Relaxed structures: amorphous Al0.8Si0.2O0.64N0.64 on GaN

The learned potential PET-MAD made the insulator by melting and quenching. DFT then relaxed each cell, the stacks only partly.

A periodic stack with two interfaces, and hydrogen caps where the channel is cut (Al48Ga120H18N162O42Si12), relaxed in r2SCAN:
402
Lattice="9.5674 5.5237 0 -9.5674 5.5237 0 0 0 46.0404" pbc="T T T"
Ga 1.656 2.78 -0.003
Ga 6.468 5.519 0.022
Ga 1.636 8.319 0.048
Ga -4.736 2.816 0.132
Ga 3.305 5.547 0.081
Ga 0.125 5.571 0.05
Ga -1.455 2.826 0.17
N 0.081 1.81 0.648
N -3.116 1.877 0.625
N -4.704 4.66 0.604
N -6.287 7.381 0.56
N -3.143 7.363 0.574
N -1.527 10.121 0.624
N -7.926 4.618 0.684
N 1.691 4.642 0.696
N 4.876 4.623 0.68
N -1.511 4.676 0.66
N 0.048 7.404 0.669
N 3.244 7.405 0.666
Ga -6.359 7.371 2.548
Ga -3.187 7.366 2.544
Ga -3.181 1.837 2.613
Ga 0.021 1.825 2.599
Ga -7.973 4.608 2.604
Ga -4.772 4.626 2.585
Ga -1.591 4.627 2.608
Ga 1.603 4.607 2.618
Ga 4.796 4.596 2.607
Ga 0 7.374 2.606
Ga 3.186 7.368 2.624
Ga -1.58 10.122 2.577
N 0 0 3.237
N -4.784 2.762 3.237
N -1.595 2.762 3.237
N 1.595 2.762 3.237
N 4.784 2.762 3.237
N -6.378 5.524 3.237
N -3.189 5.524 3.237
N 0 5.524 3.237
N 3.189 5.524 3.237
N 6.378 5.524 3.237
N -1.595 8.286 3.237
N 1.595 8.286 3.237
Ga 0 0 5.194
Ga -4.784 2.762 5.194
Ga -1.595 2.762 5.194
Ga 1.595 2.762 5.194
Ga 4.784 2.762 5.194
Ga -6.378 5.524 5.194
Ga -3.189 5.524 5.194
Ga 0 5.524 5.194
Ga 3.189 5.524 5.194
Ga 6.378 5.524 5.194
Ga -1.595 8.286 5.194
Ga 1.595 8.286 5.194
N -3.189 1.841 5.835
N 0 1.841 5.835
N 3.189 1.841 5.835
N -7.973 4.603 5.835
N -4.784 4.603 5.835
N -1.595 4.603 5.835
N 1.595 4.603 5.835
N 4.784 4.603 5.835
N 7.973 4.603 5.835
N -3.189 7.365 5.835
N 0 7.365 5.835
N 3.189 7.365 5.835
Ga -3.189 1.841 7.791
Ga 0 1.841 7.791
Ga 3.189 1.841 7.791
Ga -7.973 4.603 7.791
Ga -4.784 4.603 7.791
Ga -1.595 4.603 7.791
Ga 1.595 4.603 7.791
Ga 4.784 4.603 7.791
Ga 7.973 4.603 7.791
Ga -3.189 7.365 7.791
Ga 0 7.365 7.791
Ga 3.189 7.365 7.791
N 0 0 8.432
N -4.784 2.762 8.432
N -1.595 2.762 8.432
N 1.595 2.762 8.432
N 4.784 2.762 8.432
N -6.378 5.524 8.432
N -3.189 5.524 8.432
N 0 5.524 8.432
N 3.189 5.524 8.432
N 6.378 5.524 8.432
N -1.595 8.286 8.432
N 1.595 8.286 8.432
Ga 0 0 10.389
Ga -4.784 2.762 10.389
Ga -1.595 2.762 10.389
Ga 1.595 2.762 10.389
Ga 4.784 2.762 10.389
Ga -6.378 5.524 10.389
Ga -3.189 5.524 10.389
Ga 0 5.524 10.389
Ga 3.189 5.524 10.389
Ga 6.378 5.524 10.389
Ga -1.595 8.286 10.389
Ga 1.595 8.286 10.389
N -3.189 1.841 11.029
N 0 1.841 11.029
N 3.189 1.841 11.029
N -7.973 4.603 11.029
N -4.784 4.603 11.029
N -1.595 4.603 11.029
N 1.595 4.603 11.029
N 4.784 4.603 11.029
N 7.973 4.603 11.029
N -3.189 7.365 11.029
N 0 7.365 11.029
N 3.189 7.365 11.029
H -3.189 1.841 12.049
H 0 1.841 12.049
H 3.189 1.841 12.049
H -7.973 4.603 12.049
H -1.595 4.603 12.049
H 4.784 4.603 12.049
H -3.189 7.365 12.049
H 0 7.365 12.049
H 3.189 7.365 12.049
H -3.189 1.841 16.009
H 0 1.841 16.009
H 3.189 1.841 16.009
H -7.973 4.603 16.009
H -1.595 4.603 16.009
H 4.784 4.603 16.009
H -3.189 7.365 16.009
H 0 7.365 16.009
H 3.189 7.365 16.009
N -3.189 1.841 17.029
N 0 1.841 17.029
N 3.189 1.841 17.029
N -7.973 4.603 17.029
N -4.784 4.603 17.029
N -1.595 4.603 17.029
N 1.595 4.603 17.029
N 4.784 4.603 17.029
N 7.973 4.603 17.029
N -3.189 7.365 17.029
N 0 7.365 17.029
N 3.189 7.365 17.029
Ga 0 0 17.669
Ga -4.784 2.762 17.669
Ga -1.595 2.762 17.669
Ga 1.595 2.762 17.669
Ga 4.784 2.762 17.669
Ga -6.378 5.524 17.669
Ga -3.189 5.524 17.669
Ga 0 5.524 17.669
Ga 3.189 5.524 17.669
Ga 6.378 5.524 17.669
Ga -1.595 8.286 17.669
Ga 1.595 8.286 17.669
N 0 0 19.626
N -4.784 2.762 19.626
N -1.595 2.762 19.626
N 1.595 2.762 19.626
N 4.784 2.762 19.626
N -6.378 5.524 19.626
N -3.189 5.524 19.626
N 0 5.524 19.626
N 3.189 5.524 19.626
N 6.378 5.524 19.626
N -1.595 8.286 19.626
N 1.595 8.286 19.626
Ga -3.189 1.841 20.266
Ga 0 1.841 20.266
Ga 3.189 1.841 20.266
Ga -7.973 4.603 20.266
Ga -4.784 4.603 20.266
Ga -1.595 4.603 20.266
Ga 1.595 4.603 20.266
Ga 4.784 4.603 20.266
Ga 7.973 4.603 20.266
Ga -3.189 7.365 20.266
Ga 0 7.365 20.266
Ga 3.189 7.365 20.266
N -3.189 1.841 22.223
N 0 1.841 22.223
N 3.189 1.841 22.223
N -7.973 4.603 22.223
N -4.784 4.603 22.223
N -1.595 4.603 22.223
N 1.595 4.603 22.223
N 4.784 4.603 22.223
N 7.973 4.603 22.223
N -3.189 7.365 22.223
N 0 7.365 22.223
N 3.189 7.365 22.223
Ga 0 0 22.863
Ga -4.784 2.762 22.863
Ga -1.595 2.762 22.863
Ga 1.595 2.762 22.863
Ga 4.784 2.762 22.863
Ga -6.378 5.524 22.863
Ga -3.189 5.524 22.863
Ga 0 5.524 22.863
Ga 3.189 5.524 22.863
Ga 6.378 5.524 22.863
Ga -1.595 8.286 22.863
Ga 1.595 8.286 22.863
N 0 0 24.82
N -4.784 2.762 24.82
N -1.595 2.762 24.82
N 1.595 2.762 24.82
N 4.784 2.762 24.82
N -6.378 5.524 24.82
N -3.189 5.524 24.82
N 0 5.524 24.82
N 3.189 5.524 24.82
N 6.378 5.524 24.82
N -1.595 8.286 24.82
N 1.595 8.286 24.82
Ga 4.767 4.626 25.433
Ga -3.166 7.357 25.448
Ga 6.372 7.367 25.444
Ga -0.019 1.836 25.467
Ga 3.154 1.823 25.472
Ga -4.805 4.593 25.507
Ga -1.604 4.61 25.469
Ga 1.576 4.609 25.495
Ga 0.012 7.366 25.526
Ga 3.183 7.352 25.462
Ga -1.589 10.115 25.466
Ga 1.584 10.121 25.488
N -0.13 1.814 27.407
N 3.076 1.813 27.437
N -1.708 4.619 27.388
N 4.705 4.625 27.376
N 3.143 7.269 27.362
N 6.316 7.322 27.359
N -3.18 7.356 27.403
N -1.63 10.073 27.433
N 1.489 10.117 27.424
N -4.908 4.553 27.483
N 1.466 4.601 27.453
N 0.004 7.378 27.499
Ga 4.742 2.747 27.78
Ga -1.732 2.779 28.017
Ga 6.34 5.505 27.955
Ga 1.419 2.762 28.083
Ga -3.301 5.51 28.072
Ga 3.061 5.48 28.084
Ga 9.49 5.515 28.062
Ga -1.59 8.249 28.124
Ga 4.691 8.188 28.073
Ga -6.544 5.47 28.174
Ga -0.15 5.541 28.189
Ga 1.648 8.286 28.184
O 4.648 2.904 29.599
O -2.076 3.023 29.802
O 6.424 4.998 29.787
O -4.01 5.941 29.768
O 4.961 7.572 29.805
N 2.414 8.397 29.845
N 0.949 2.865 29.951
N -0.658 5.548 29.99
O 9.302 5.576 30.008
N -6.909 5.777 30.14
N 3.091 5.238 30.174
O -1.33 8.348 30.183
Al 4.828 4.46 30.367
Al -5.654 7.076 30.407
Al 7.942 4.611 30.731
Al 3.438 7.103 30.726
Al 1.051 1.078 30.821
Al -0.728 3.784 30.861
Si 1.939 3.987 30.885
Al -6.37 4.097 30.951
Si -0.977 6.841 31.038
Al -3.366 2.6 31.11
Si -3.747 5.658 31.376
O 2.972 2.798 31.473
N -4.475 4.124 31.696
O -4.871 6.754 31.923
N -2.333 6.358 31.991
O 5.242 6.63 31.956
O 5.184 4.034 32.053
N 0.822 4.294 32.113
O 0.245 7.087 32.125
N -1.784 2.865 32.242
O 2.991 8.206 32.25
N 7.566 5.242 32.424
N 0.755 1.168 32.764
Si 5.91 5.378 32.786
Al 4.171 2.747 32.858
Al -1.154 1.245 32.994
Al 1.532 7.798 33.144
Al 1.209 2.951 33.485
Al 0.33 5.435 33.535
Al -4.892 3.92 33.635
O 2.89 3.67 33.84
Al -2.718 6.647 33.817
Al -1.871 3.522 33.996
O 0.795 9.175 33.95
N -6.276 5.097 34.056
Al -8.142 5.4 34.081
N -3.264 4.782 34.345
O -0.997 6.263 34.347
N 1.8 6.355 34.305
N -4.573 7.529 34.332
N 5.248 5.202 34.37
Al 3.299 5.263 34.511
O -1.919 1.756 34.647
N -0.06 3.793 34.557
O 4.831 8.081 34.726
Si -5.744 6.414 34.995
N -2.12 8.326 35.133
Al 5.76 3.504 35.19
O 2.244 1.482 35.276
Al -0.428 9.142 35.295
Al 5.257 6.685 35.625
N -0.044 10.902 35.685
Al -1.385 6.763 35.989
Al -1.441 1.062 36.232
Al -3.525 4.76 36.154
O 3.568 6.081 36.233
Al 1.629 6.412 36.216
Al 0.055 3.909 36.4
O -4.952 5.976 36.423
Al 1.18 0.903 36.632
O 4.931 3.823 36.72
N -1.752 5.074 36.822
N 0.125 7.617 36.764
N 1.553 4.759 37.032
N 6.421 6.387 37.059
N -0.146 2.165 37.18
O -4.397 3.923 37.465
Al 3.353 4.648 37.558
O -2.394 7.753 37.905
Al -5.762 5.154 37.963
N -7.315 6.016 37.972
Al -3.896 8.722 38.178
Si -0.759 7.819 38.26
Al -1.762 5.044 38.62
Si 5.832 6.052 38.638
O 3.884 3.222 38.767
Si -0.098 2.134 38.91
O 4.109 5.77 38.932
Al 2.811 1.832 39.056
Al -4.217 3.39 39.087
O -1.124 3.444 39.25
O -0.769 6.424 39.239
O -0.324 9.008 39.221
N 6.466 4.509 39.298
O -5.918 3.821 39.395
O -0.816 0.832 39.543
O -5.197 6.363 39.452
N 6.043 7.383 39.707
N 1.294 2.499 39.814
N -3.128 4.816 39.915
Al -1.283 10.283 39.882
O 1.55 5.566 40.163
Si -4.144 6.029 40.652
Al -2.04 3.535 40.81
Al 3.252 5.657 40.76
Al 0.013 6.148 40.788
Al 1.13 3.891 40.883
Al 6.106 3.81 41.012
Al -6.397 3.743 41.054
Al 5.389 7.055 41.345
N -3.532 7.445 41.43
O -1.791 9.922 41.629
N -0.588 4.485 41.654
O -5.011 4.964 41.748
N 3.566 7.486 41.661
N 5.033 5.175 41.785
O 1.841 9.926 41.942
O 2.453 4.351 41.982
O 0.144 7.375 41.961
N -3.1 2.831 42.205
Al -4.112 4.235 43.09
Al -3.14 7.389 43.273
Al -1.163 4.617 43.434
Al -1.426 10.033 43.367
Si 5.013 4.799 43.495
Al 3.297 7.386 43.49
Si 1.632 10.022 43.531
Al 1.946 4.612 43.623
Si 0.129 7.367 43.557
Al -2.815 1.953 43.75
N -2.95 5.5 43.896
N 5.25 3.173 44.035
N -1.402 8.162 44.011
N 6.571 5.642 44.084
N 0.281 5.692 44.142
N 1.635 8.224 44.099
N 0.153 10.688 44.058
O -4.698 2.77 44.211
O -6.555 5.062 44.236
N 3.522 5.614 44.175
O -1.546 3.024 44.348
O 1.563 3.098 44.289
Ga 4.87 2.827 45.887
Ga -9.493 5.504 45.937
Ga -3.094 5.543 45.904
Ga -6.354 5.524 46.024
Ga -1.545 8.282 45.981
